Relaxed structures from a DFT study of SiH2(NMe2)2 adsorbed on α-quartz SiO2(0001) with 9.7 geminal silanols per nm²

They can include metastable forms and reference structures, such as a clean host or a free molecule. Learned potentials proposed many of the starting structures, and made any amorphous part.

A slab (C4H42N2O84Si36), relaxed in r2SCAN+rVV10 with the first 56 atoms held:
168
Lattice="12.8783 0 0 -6.4392 11.153 0 0 0 30" pbc="T T F"
O 4.898 0.035 5
H 0.004 0.703 5.009
O 0.299 1.628 5
H 8.283 2.296 5.009
O 8.578 3.221 5
H 3.683 3.89 5.009
O 3.978 4.815 5
H -0.916 5.483 5.009
O -0.621 6.408 5
H 7.363 7.076 5.009
O 7.658 8.001 5
H 2.764 8.669 5.009
O 3.058 9.595 5
H -1.836 10.263 5.009
H 6.634 0.006 5.192
H 2.035 1.599 5.192
H 10.314 3.192 5.192
H 5.714 4.786 5.192
H 1.115 6.379 5.192
H -3.485 7.972 5.192
H 4.794 9.565 5.192
O 7.541 0.274 5.441
O 2.942 1.867 5.441
O -1.658 3.46 5.441
O 6.621 5.053 5.441
O 2.022 6.647 5.441
O -2.578 8.24 5.441
O 5.701 9.833 5.441
Si 4.106 0.968 6.098
Si -0.493 2.562 6.098
Si 7.786 4.155 6.098
Si 3.187 5.748 6.098
Si -1.413 7.341 6.098
Si 6.866 8.935 6.098
Si 2.267 10.528 6.098
O 9.677 0.513 6.697
O 5.077 2.107 6.697
O 0.478 3.7 6.697
O 8.757 5.293 6.697
O 4.157 6.887 6.697
O -0.442 8.48 6.697
O -5.042 10.073 6.697
O -0.869 1.538 7.291
O 7.41 3.131 7.291
O 2.81 4.724 7.291
O -1.789 6.317 7.291
O 6.49 7.911 7.291
O 1.891 9.504 7.291
O -2.709 11.097 7.291
Si 10.744 0.739 7.89
Si 6.144 2.333 7.89
Si 1.545 3.926 7.89
Si -3.054 5.519 7.89
Si 5.224 7.113 7.89
Si 0.625 8.706 7.89
Si -3.974 10.299 7.89
O 6.611 0.914 8.487
O 2.027 2.511 8.488
O 10.326 4.098 8.459
O 5.69 5.692 8.49
O 1.1 7.295 8.504
O -3.509 8.875 8.484
O 4.776 10.473 8.49
O 10.05 1.569 9.084
O 5.465 3.166 9.098
O 0.862 4.764 9.09
O 9.149 6.345 9.099
O 4.544 7.945 9.095
O -0.065 9.552 9.091
O -4.64 11.141 9.1
Si 1.758 1.483 9.706
Si 10.011 3.07 9.663
Si 5.409 4.659 9.701
Si 0.824 6.252 9.709
Si -3.778 7.842 9.697
Si 4.502 9.437 9.698
Si -0.096 11.044 9.709
O 8.543 3.319 10.275
O 4.918 0.135 10.431
O 0.297 1.699 10.364
O 3.951 4.854 10.366
O -0.635 6.46 10.371
O 7.64 8.032 10.36
O 3.049 9.632 10.376
O 7.502 0.123 10.812
O 2.89 1.728 10.836
O -1.759 3.28 10.819
O 6.538 4.899 10.837
O 1.957 6.471 10.843
O -2.638 8.086 10.817
O 5.644 9.669 10.819
Si 7.865 4.213 11.437
Si 4.184 1.068 11.539
Si -0.437 2.63 11.464
Si 3.246 5.762 11.505
Si -1.342 7.398 11.482
Si 6.938 8.97 11.475
Si 2.349 10.582 11.481
O 9.871 0.513 11.978
O 0.577 3.778 11.955
O 8.929 5.312 11.952
O 4.322 6.843 12.028
O -0.265 8.486 11.991
O -4.855 10.052 11.97
O 5.216 2.171 12.101
O 7.494 3.309 12.714
O 3.701 0.206 12.82
O -0.849 1.782 12.782
O 2.787 4.907 12.797
O -1.8 6.572 12.794
O 6.483 8.143 12.786
O 1.891 9.763 12.799
Si 10.782 0.875 13.267
Si 6.238 2.489 13.329
Si 1.485 4.071 13.269
Si -3.057 5.663 13.259
Si 5.251 7.225 13.299
Si 0.649 8.845 13.28
Si -3.97 10.419 13.279
O 6.952 1.183 13.982
O 2.041 2.767 14.017
O -2.324 4.414 13.982
O 6.014 6.006 14.033
O 1.391 7.61 14.011
O -3.201 9.182 13.99
O 5.073 10.774 13.988
H 6.525 0.315 14.126
H 1.61 1.898 14.096
H 10.155 3.537 14.144
H 8.898 1.567 14.237
H 5.677 5.099 14.229
H 0.989 6.725 14.161
H -3.608 8.31 14.17
H -1.246 9.552 14.241
H 4.666 9.9 14.157
H -5.901 11.025 14.246
O 1.488 0.096 14.291
O 9.851 1.766 14.277
H -0.347 4.857 14.275
O 0.606 5.051 14.253
H 7.936 6.367 14.252
O 8.893 6.558 14.265
H 3.374 7.953 14.277
O 4.329 8.142 14.298
O -0.29 9.737 14.29
O 5.531 3.419 14.442
H 3.479 1.399 15.404
H 5.31 2.995 15.369
H 4.803 0.402 16.046
H 8.246 0.212 16.116
H 3.199 3.685 16.19
C 4.077 1.18 16.289
H 8.507 1.854 16.72
N 4.781 2.401 16.71
C 8.265 0.835 17.019
H 3.405 0.801 17.07
C 3.826 3.466 17.056
H 0.032 9.95 17.231
H 4.368 4.372 17.334
H 9.074 0.467 17.663
N 6.993 0.789 17.715
H 3.175 3.175 17.89
Si 5.997 2.137 17.967
H 6.805 3.378 17.994
C 0.166 10.599 18.106
H 0.933 10.146 18.746
H -0.771 10.617 18.665
H 5.243 1.928 19.235

A slab (C4H42N2O84Si36), relaxed in r2SCAN+rVV10 with the first 56 atoms held:
168
Lattice="12.8783 0 0 -6.4392 11.153 0 0 0 30" pbc="T T F"
O 4.898 0.035 5
H 0.004 0.703 5.009
O 0.299 1.628 5
H 8.283 2.296 5.009
O 8.578 3.221 5
H 3.683 3.89 5.009
O 3.978 4.815 5
H -0.916 5.483 5.009
O -0.621 6.408 5
H 7.363 7.076 5.009
O 7.658 8.001 5
H 2.764 8.669 5.009
O 3.058 9.595 5
H -1.836 10.263 5.009
H 6.634 0.006 5.192
H 2.035 1.599 5.192
H 10.314 3.192 5.192
H 5.714 4.786 5.192
H 1.115 6.379 5.192
H -3.485 7.972 5.192
H 4.794 9.565 5.192
O 7.541 0.274 5.441
O 2.942 1.867 5.441
O -1.658 3.46 5.441
O 6.621 5.053 5.441
O 2.022 6.647 5.441
O -2.578 8.24 5.441
O 5.701 9.833 5.441
Si 4.106 0.968 6.098
Si -0.493 2.562 6.098
Si 7.786 4.155 6.098
Si 3.187 5.748 6.098
Si -1.413 7.341 6.098
Si 6.866 8.935 6.098
Si 2.267 10.528 6.098
O 9.677 0.513 6.697
O 5.077 2.107 6.697
O 0.478 3.7 6.697
O 8.757 5.293 6.697
O 4.157 6.887 6.697
O -0.442 8.48 6.697
O -5.042 10.073 6.697
O -0.869 1.538 7.291
O 7.41 3.131 7.291
O 2.81 4.724 7.291
O -1.789 6.317 7.291
O 6.49 7.911 7.291
O 1.891 9.504 7.291
O -2.709 11.097 7.291
Si 10.744 0.739 7.89
Si 6.144 2.333 7.89
Si 1.545 3.926 7.89
Si -3.054 5.519 7.89
Si 5.224 7.113 7.89
Si 0.625 8.706 7.89
Si -3.974 10.299 7.89
O 6.614 0.909 8.476
O 2.013 2.507 8.49
O 10.302 4.103 8.491
O 5.711 5.69 8.469
O 1.097 7.288 8.492
O -3.5 8.885 8.497
O 4.775 10.47 8.483
O 10.074 1.578 9.098
O 5.457 3.161 9.091
O 0.866 4.76 9.096
O 9.145 6.356 9.091
O 4.545 7.942 9.097
O -0.055 9.539 9.095
O -4.66 11.143 9.093
Si 1.744 1.482 9.71
Si 10.035 3.072 9.708
Si 5.414 4.66 9.676
Si 0.818 6.253 9.702
Si -3.772 7.845 9.705
Si 4.504 9.438 9.696
Si -0.095 11.035 9.691
O 3.95 4.886 10.311
O 4.895 0.084 10.373
O 0.315 1.719 10.423
O 8.575 3.283 10.372
O -0.64 6.455 10.366
O 7.645 8.045 10.367
O 3.047 9.643 10.365
O 7.49 0.13 10.803
O 2.9 1.715 10.819
O -1.709 3.312 10.835
O 6.534 4.88 10.817
O 1.948 6.484 10.837
O -2.635 8.076 10.832
O 5.646 9.675 10.816
Si 4.192 1.027 11.482
Si -0.415 2.649 11.535
Si 7.849 4.223 11.47
Si 3.264 5.792 11.459
Si -1.343 7.375 11.496
Si 6.941 8.984 11.477
Si 2.345 10.597 11.466
O 9.863 0.532 11.963
O 5.263 2.118 11.992
O 8.88 5.359 11.956
O 4.335 6.888 11.966
O -0.263 8.458 12.011
O -4.854 10.069 11.977
O 0.623 3.748 12.091
O 2.866 4.914 12.75
O 3.739 0.196 12.795
O -0.883 1.79 12.824
O 7.422 3.388 12.791
O -1.801 6.53 12.793
O 6.486 8.158 12.791
O 1.885 9.785 12.784
Si 10.754 0.861 13.278
Si 6.178 2.478 13.28
Si 1.592 4.104 13.346
Si -3.075 5.649 13.261
Si 5.233 7.25 13.266
Si 0.664 8.848 13.281
Si -3.946 10.432 13.269
O 6.916 1.223 13.991
O -2.445 4.351 13.961
O 5.972 6.007 13.993
O 1.445 7.636 14.009
O -3.207 9.191 13.997
O 5.074 10.755 13.959
O 2.28 2.828 14.074
H 9.994 3.501 14.138
H 1.114 6.708 14.133
H 4.661 9.887 14.149
H 6.505 0.354 14.169
H 1.883 1.939 14.159
H 5.569 5.134 14.17
H 3.339 7.967 14.23
H -3.61 8.31 14.151
H -5.841 11.132 14.23
O 1.552 0.174 14.267
H 8.846 1.487 14.276
O 9.799 1.691 14.314
H 4.299 3.171 14.283
O 5.253 3.364 14.299
H 7.952 6.397 14.273
O 8.907 6.589 14.27
O 4.299 8.144 14.269
H -1.226 9.548 14.26
O -0.271 9.735 14.297
O 0.847 5.12 14.354
H 0.303 4.966 15.204
H -0.478 2.329 15.563
H -0.549 7.187 15.746
H -2.057 6.284 15.988
H 1.007 1.752 16.339
C -1.097 6.539 16.436
H 12.378 0.833 16.507
C -0.078 1.845 16.458
H 10.372 3.965 16.719
N -0.325 5.318 16.704
H 1.54 6.297 16.741
C 0.942 5.638 17.375
H -1.281 7.114 17.353
Si -1.269 4.071 17.523
H 1.508 4.721 17.548
N -0.41 2.615 17.642
H 0.781 6.141 18.337
H 1.223 1.998 18.83
C 0.127 2.057 18.864
H -1.557 4.511 18.916
H -0.253 1.041 19.033
H -0.156 2.67 19.72

A slab (C4H42N2O84Si36), relaxed in r2SCAN+rVV10 with the first 56 atoms held:
168
Lattice="12.8783 0 0 -6.4392 11.153 0 0 0 30" pbc="T T F"
O 4.898 0.035 5
H 0.004 0.703 5.009
O 0.299 1.628 5
H 8.283 2.296 5.009
O 8.578 3.221 5
H 3.683 3.89 5.009
O 3.978 4.815 5
H -0.916 5.483 5.009
O -0.621 6.408 5
H 7.363 7.076 5.009
O 7.658 8.001 5
H 2.764 8.669 5.009
O 3.058 9.595 5
H -1.836 10.263 5.009
H 6.634 0.006 5.192
H 2.035 1.599 5.192
H 10.314 3.192 5.192
H 5.714 4.786 5.192
H 1.115 6.379 5.192
H -3.485 7.972 5.192
H 4.794 9.565 5.192
O 7.541 0.274 5.441
O 2.942 1.867 5.441
O -1.658 3.46 5.441
O 6.621 5.053 5.441
O 2.022 6.647 5.441
O -2.578 8.24 5.441
O 5.701 9.833 5.441
Si 4.106 0.968 6.098
Si -0.493 2.562 6.098
Si 7.786 4.155 6.098
Si 3.187 5.748 6.098
Si -1.413 7.341 6.098
Si 6.866 8.935 6.098
Si 2.267 10.528 6.098
O 9.677 0.513 6.697
O 5.077 2.107 6.697
O 0.478 3.7 6.697
O 8.757 5.293 6.697
O 4.157 6.887 6.697
O -0.442 8.48 6.697
O -5.042 10.073 6.697
O -0.869 1.538 7.291
O 7.41 3.131 7.291
O 2.81 4.724 7.291
O -1.789 6.317 7.291
O 6.49 7.911 7.291
O 1.891 9.504 7.291
O -2.709 11.097 7.291
Si 10.744 0.739 7.89
Si 6.144 2.333 7.89
Si 1.545 3.926 7.89
Si -3.054 5.519 7.89
Si 5.224 7.113 7.89
Si 0.625 8.706 7.89
Si -3.974 10.299 7.89
O 6.615 0.913 8.483
O 2.02 2.509 8.489
O 10.323 4.098 8.461
O 5.692 5.695 8.496
O 1.1 7.294 8.502
O -3.509 8.876 8.486
O 4.771 10.469 8.481
O 10.061 1.57 9.091
O 5.465 3.166 9.097
O 0.866 4.764 9.093
O 9.146 6.345 9.098
O 4.54 7.946 9.094
O -0.061 9.548 9.092
O -4.645 11.14 9.098
Si 1.755 1.481 9.707
Si 10.023 3.071 9.671
Si 5.415 4.658 9.706
Si 0.829 6.253 9.71
Si -3.78 7.842 9.697
Si 4.499 9.44 9.694
Si -0.098 11.041 9.702
O 8.557 3.307 10.293
O 4.903 0.118 10.399
O 0.298 1.692 10.379
O 3.96 4.855 10.377
O -0.628 6.46 10.378
O 7.639 8.035 10.363
O 3.05 9.644 10.38
O 7.491 0.124 10.815
O 2.893 1.727 10.829
O -1.739 3.293 10.816
O 6.547 4.888 10.84
O 1.966 6.476 10.839
O -2.639 8.08 10.818
O 5.646 9.681 10.806
Si 7.871 4.202 11.449
Si 4.187 1.05 11.515
Si -0.43 2.63 11.477
Si 3.255 5.773 11.509
Si -1.342 7.397 11.485
Si 6.939 8.989 11.466
Si 2.343 10.591 11.483
O 9.852 0.531 11.989
O 0.603 3.757 11.979
O 8.931 5.303 11.966
O 4.333 6.856 12.025
O -0.271 8.492 11.992
O -4.852 10.071 11.954
O 5.244 2.134 12.062
O 7.488 3.302 12.729
O 3.712 0.193 12.799
O -0.868 1.796 12.794
O 2.795 4.93 12.807
O -1.799 6.571 12.797
O 6.48 8.183 12.788
O 1.882 9.774 12.801
Si 10.765 0.887 13.28
Si 6.198 2.515 13.321
Si 1.514 4.069 13.288
Si -3.055 5.665 13.269
Si 5.253 7.258 13.297
Si 0.636 8.861 13.283
Si -3.969 10.426 13.267
O 2.106 2.782 14.044
O -2.321 4.422 14.001
O 1.376 7.625 14.017
O -3.216 9.182 13.982
O 5.064 10.786 13.99
O 6.862 1.256 14.103
H 1.69 1.903 14.119
O 6.018 6.054 14.051
H 6.466 0.365 14.177
H 10.155 3.547 14.17
H 5.688 5.122 14.159
H 7.928 6.382 14.24
H 0.98 6.739 14.164
H -3.626 8.312 14.164
H -1.26 9.573 14.24
H 4.657 9.912 14.162
H -5.895 11.059 14.23
O 1.496 0.12 14.271
H 8.885 1.583 14.281
O 9.84 1.772 14.302
O 5.431 3.54 14.301
H -0.332 4.841 14.286
O 0.621 5.036 14.273
O 8.888 6.561 14.268
H 3.362 7.977 14.263
O 4.316 8.168 14.291
O -0.303 9.759 14.283
H 4.936 3.249 15.165
H 4.133 0.729 15.43
H 2.63 4.099 16.387
H 4.087 5.099 16.497
Si 3.666 1.423 16.65
N 4.421 3.026 16.629
H 2.214 1.68 16.718
H -0.863 10.514 16.847
C 3.591 4.205 16.889
H 6.344 2.259 17.024
H 6.237 4.022 16.999
C 5.72 3.109 17.307
N 4.14 0.425 17.948
C -1.187 10.65 17.88
H 3.417 4.357 17.961
H -1.478 9.669 18.275
H 5.615 3.118 18.398
H -0.325 11.002 18.464
C 3.639 0.631 19.291
H 2.778 1.302 19.279
H -3.121 10.835 19.737
H 4.401 1.067 19.953

A slab (C4H42N2O84Si36), relaxed in r2SCAN+rVV10 with the first 56 atoms held:
168
Lattice="12.8783 0 0 -6.4392 11.153 0 0 0 30" pbc="T T F"
O 4.898 0.035 5
H 0.004 0.703 5.009
O 0.299 1.628 5
H 8.283 2.296 5.009
O 8.578 3.221 5
H 3.683 3.89 5.009
O 3.978 4.815 5
H -0.916 5.483 5.009
O -0.621 6.408 5
H 7.363 7.076 5.009
O 7.658 8.001 5
H 2.764 8.669 5.009
O 3.058 9.595 5
H -1.836 10.263 5.009
H 6.634 0.006 5.192
H 2.035 1.599 5.192
H 10.314 3.192 5.192
H 5.714 4.786 5.192
H 1.115 6.379 5.192
H -3.485 7.972 5.192
H 4.794 9.565 5.192
O 7.541 0.274 5.441
O 2.942 1.867 5.441
O -1.658 3.46 5.441
O 6.621 5.053 5.441
O 2.022 6.647 5.441
O -2.578 8.24 5.441
O 5.701 9.833 5.441
Si 4.106 0.968 6.098
Si -0.493 2.562 6.098
Si 7.786 4.155 6.098
Si 3.187 5.748 6.098
Si -1.413 7.341 6.098
Si 6.866 8.935 6.098
Si 2.267 10.528 6.098
O 9.677 0.513 6.697
O 5.077 2.107 6.697
O 0.478 3.7 6.697
O 8.757 5.293 6.697
O 4.157 6.887 6.697
O -0.442 8.48 6.697
O -5.042 10.073 6.697
O -0.869 1.538 7.291
O 7.41 3.131 7.291
O 2.81 4.724 7.291
O -1.789 6.317 7.291
O 6.49 7.911 7.291
O 1.891 9.504 7.291
O -2.709 11.097 7.291
Si 10.744 0.739 7.89
Si 6.144 2.333 7.89
Si 1.545 3.926 7.89
Si -3.054 5.519 7.89
Si 5.224 7.113 7.89
Si 0.625 8.706 7.89
Si -3.974 10.299 7.89
O 6.625 0.914 8.481
O 2.014 2.504 8.48
O 10.299 4.1 8.487
O 5.696 5.693 8.485
O 1.097 7.286 8.487
O -3.502 8.879 8.486
O 4.774 10.471 8.485
O 10.068 1.574 9.096
O 5.466 3.167 9.096
O 0.869 4.761 9.097
O 9.144 6.354 9.095
O 4.542 7.946 9.094
O -0.052 9.542 9.095
O -4.652 11.134 9.095
Si 1.747 1.476 9.697
Si 10.03 3.068 9.7
Si 5.428 4.662 9.699
Si 0.83 6.256 9.702
Si -3.772 7.848 9.7
Si 4.5 9.44 9.698
Si -0.088 11.038 9.695
O 4.896 0.101 10.361
O 0.296 1.683 10.376
O 8.577 3.276 10.375
O 3.977 4.869 10.378
O -0.62 6.466 10.383
O 7.654 8.057 10.376
O 3.049 9.647 10.375
O 7.488 0.12 10.82
O 2.892 1.723 10.81
O -1.707 3.305 10.821
O 6.573 4.899 10.816
O 1.975 6.493 10.819
O -2.629 8.082 10.819
O 5.641 9.675 10.818
Si 4.19 1.038 11.473
Si -0.409 2.622 11.488
Si 7.87 4.218 11.483
Si 3.271 5.81 11.488
Si -1.332 7.406 11.491
Si 6.945 9.002 11.481
Si 2.345 10.589 11.487
O 9.859 0.527 11.991
O 5.257 2.132 11.987
O 0.662 3.714 11.996
O 8.939 5.313 11.988
O 4.342 6.904 11.992
O -0.269 8.504 12
O -4.874 10.109 11.976
O 3.74 0.197 12.774
O -0.861 1.793 12.8
O 7.42 3.391 12.797
O 2.82 4.984 12.801
O -1.781 6.573 12.803
O 6.502 8.174 12.799
O 1.896 9.762 12.802
Si 10.769 0.886 13.285
Si 6.169 2.485 13.28
Si 1.575 4.073 13.289
Si -3.029 5.665 13.284
Si 5.254 7.266 13.284
Si 0.645 8.86 13.293
Si -3.944 10.445 13.263
O -3.2 9.174 13.93
O 6.913 1.234 13.987
O 2.322 2.827 14
O -2.29 4.413 13.995
O 5.996 6.018 13.999
O 1.387 7.608 14.002
O 5.07 10.792 14.002
H -3.622 8.318 14.141
H 6.49 0.378 14.201
H 1.918 1.962 14.209
H 10.179 3.545 14.181
H 5.586 5.148 14.181
H 0.98 6.739 14.187
H 4.662 9.921 14.185
O 1.577 0.171 14.294
H 8.887 1.589 14.277
O 9.841 1.783 14.292
H 4.306 3.169 14.317
O 5.255 3.39 14.291
H -0.305 4.773 14.287
O 0.649 4.97 14.297
H 7.968 6.363 14.285
O 8.923 6.557 14.297
H 3.374 7.966 14.283
O 4.328 8.162 14.293
H -1.228 9.574 14.3
O -0.271 9.757 14.309
H -5.817 11.132 14.282
H 4.208 0.763 15.514
H -4.863 8.925 16.227
H -2.416 8.214 16.331
H 6.059 1.876 16.473
Si 3.66 0.441 16.871
H 2.411 1.234 17.061
C -4.641 9.533 17.117
N -3.267 9.977 17.139
H -5.318 10.388 17.116
C -2.31 8.891 17.19
H -1.292 9.285 17.195
C 6.061 1.685 17.546
H 7.029 1.24 17.812
N 4.974 0.8 17.905
H -4.865 8.916 17.996
H 5.99 2.653 18.062
H -2.448 8.291 18.099
C 4.928 0.494 19.32
H -2.332 10.959 19.53
H 5.861 0.015 19.644
H 4.788 1.396 19.931
